Relaxed structures: I-42d ZnGeAs2(110) on P4mm BaTiO3(110)

1 cell of ZnGeAs2(110) on 2 of BaTiO3(110), with [1-11] along [1-11]; the film is strained by +1.0% and +0.7% in the plane and −0.4% along its normal. The learned potential PET-MAD placed the film on the substrate, for up to three pairs of terminations. DFT then relaxed up to 6 Å on each side of the interface, with the rest of the substrate held and the rest of the film rigid, and the same atoms of each slab alone.

The interface (24 As, 14 Ba, 12 Ge, 42 O, 14 Ti and 12 Zn atoms), relaxed in r2SCAN+rVV10:
118
Lattice="4.0379 5.6231 0 -4.0379 5.6231 0 0 0 57.6" pbc="T T F"
O -2.065 7.019 7.166
O 1.973 7.019 7.166
Ba -0.002 5.618 8.187
Ba -0.002 11.241 8.187
O -0.074 2.929 8.349
O -0.074 8.552 8.349
Ti -1.979 8.215 8.43
Ti 2.059 8.215 8.43
O -2.082 4.353 9.673
O 1.956 4.353 9.673
O -2.053 7.079 9.837
O 1.985 7.079 9.837
Ti -1.935 5.542 11.143
Ti 2.103 5.542 11.143
O -0.091 5.612 11.141
O 3.947 5.612 11.141
Ba 0.016 2.79 11.186
Ba 0.016 8.413 11.186
O -2.063 4.217 12.568
O 1.974 4.217 12.568
O -2.064 7.029 12.568
O 1.974 7.029 12.568
Ti -1.951 2.812 13.974
O -0.085 2.812 13.974
Ba -4.025 5.623 13.974
Ba 0.013 5.623 13.974
Ti -1.951 8.435 13.974
O -0.085 8.435 13.974
O -2.063 4.217 15.38
O 1.974 4.217 15.38
O -2.064 7.029 15.38
O 1.974 7.029 15.38
Ba 0.013 2.812 16.786
Ti -1.951 5.623 16.786
O -0.085 5.623 16.786
Ti 2.087 5.623 16.786
O 3.953 5.623 16.786
Ba 0.013 8.435 16.786
O -2.063 4.217 18.192
O 1.974 4.217 18.192
O -2.064 7.029 18.192
O 1.974 7.029 18.192
Ti -1.951 2.812 19.597
O -0.085 2.812 19.597
Ba -4.025 5.623 19.597
Ba 0.013 5.623 19.597
Ti -1.951 8.435 19.597
O -0.085 8.435 19.597
O -2.067 7.048 21
O 1.969 7.061 21.013
O -2.057 4.237 21.054
O 1.979 4.232 21.053
Ba 0.015 2.833 22.378
Ti -1.933 5.618 22.41
Ti 2.104 5.586 22.426
O -0.1 5.658 22.437
O 3.94 5.651 22.43
Ba 0.02 8.453 22.372
O -2.077 7.117 23.742
O 1.987 7.11 23.815
O 1.939 4.405 23.933
O -2.093 4.396 23.962
O -0.084 8.516 25.047
Ti -1.948 2.782 25.06
O -0.109 2.938 25.106
Ti -1.925 8.344 25.081
Ba -0.003 0.123 25.422
Ba 0.01 5.725 25.466
O -2.091 7.204 26.465
O 1.937 7.317 26.622
As -0.12 9.57 28.11
As -0.168 3.86 28.189
Zn -2.092 8.124 28.28
Ge 1.799 8.162 28.288
Ge -0.135 5.2 30.194
As -2.158 6.59 30.182
As 1.892 6.575 30.15
Zn -0.134 10.783 30.167
Zn 1.897 8.007 32.14
As -0.122 3.785 32.186
Ge -2.143 8.02 32.157
As -0.124 9.413 32.184
Zn -0.125 5.205 34.154
As -2.142 6.609 34.154
As 1.897 6.601 34.16
Ge -0.12 10.836 34.158
Zn -2.141 8.02 36.15
Ge 1.9 8.024 36.145
As -0.12 9.414 36.144
As -0.122 3.797 36.15
Ge -0.12 5.212 38.14
As -2.141 6.601 38.142
As 1.896 6.609 38.136
Zn -0.125 10.828 38.136
As -0.12 3.791 40.126
Ge -2.138 8.024 40.126
Zn 1.897 8.02 40.132
As -0.122 9.42 40.132
Zn -0.125 5.205 42.118
As -2.142 6.609 42.117
As 1.897 6.601 42.124
Ge -0.12 10.836 42.122
As -0.122 3.797 44.114
Zn -2.141 8.02 44.114
Ge 1.9 8.024 44.108
As -0.12 9.414 44.108
Ge -0.134 5.214 46.097
As -2.141 6.628 46.097
As 1.893 6.612 46.118
Zn -0.112 10.838 46.088
As -0.136 3.786 48.078
Ge -2.124 8.051 48.111
As -0.076 9.403 48.1
Zn 1.921 7.938 48.216
Ge 3.812 5.637 49.623
Zn -0.044 5.604 49.668
As -2.196 6.776 50.193
As 1.94 6.773 50.418

The strained slab of I-42d ZnGeAs2(110) alone (24 As, 12 Ge and 12 Zn atoms), relaxed in r2SCAN+rVV10:
48
Lattice="4.0379 5.6231 0 -4.0379 5.6231 0 0 0 35.84" pbc="T T F"
As -0.057 9.565 6.629
As -0.156 3.948 6.877
Zn 1.991 2.803 7.412
Ge 1.807 8.419 7.434
Zn -0.057 10.722 8.844
As 1.965 6.559 8.946
Ge -0.094 5.222 8.951
As -2.13 6.587 8.978
As -0.113 9.401 10.938
As -0.096 3.798 10.951
Ge -2.134 8.005 10.966
Zn 1.934 8.013 10.964
Zn -0.106 5.186 12.942
As -2.123 6.59 12.941
As 1.917 6.581 12.948
Ge -0.1 10.816 12.945
As -0.102 3.778 14.938
Zn -2.122 8.001 14.938
Ge 1.92 8.005 14.932
As -0.1 9.395 14.932
Ge -0.1 5.193 16.927
As -2.121 6.581 16.93
As 1.915 6.59 16.923
Zn -0.106 10.809 16.924
As -0.1 3.772 18.914
Ge -2.118 8.005 18.914
Zn 1.916 8.001 18.919
As -0.102 9.401 18.92
Zn -0.106 5.186 20.906
As -2.123 6.59 20.905
As 1.917 6.581 20.912
Ge -0.1 10.816 20.909
As -0.102 3.778 22.902
Zn -2.122 8.001 22.901
Ge 1.92 8.005 22.896
As -0.1 9.395 22.895
Ge -0.114 5.195 24.885
As -2.121 6.608 24.885
As 1.913 6.593 24.906
Zn -0.092 10.818 24.876
As -0.117 3.767 26.865
Ge -2.104 8.032 26.899
As -0.057 9.384 26.887
Zn 1.941 7.919 27.004
Ge 3.831 5.618 28.411
Zn -0.025 5.585 28.456
As -2.176 6.757 28.981
As 1.96 6.754 29.206
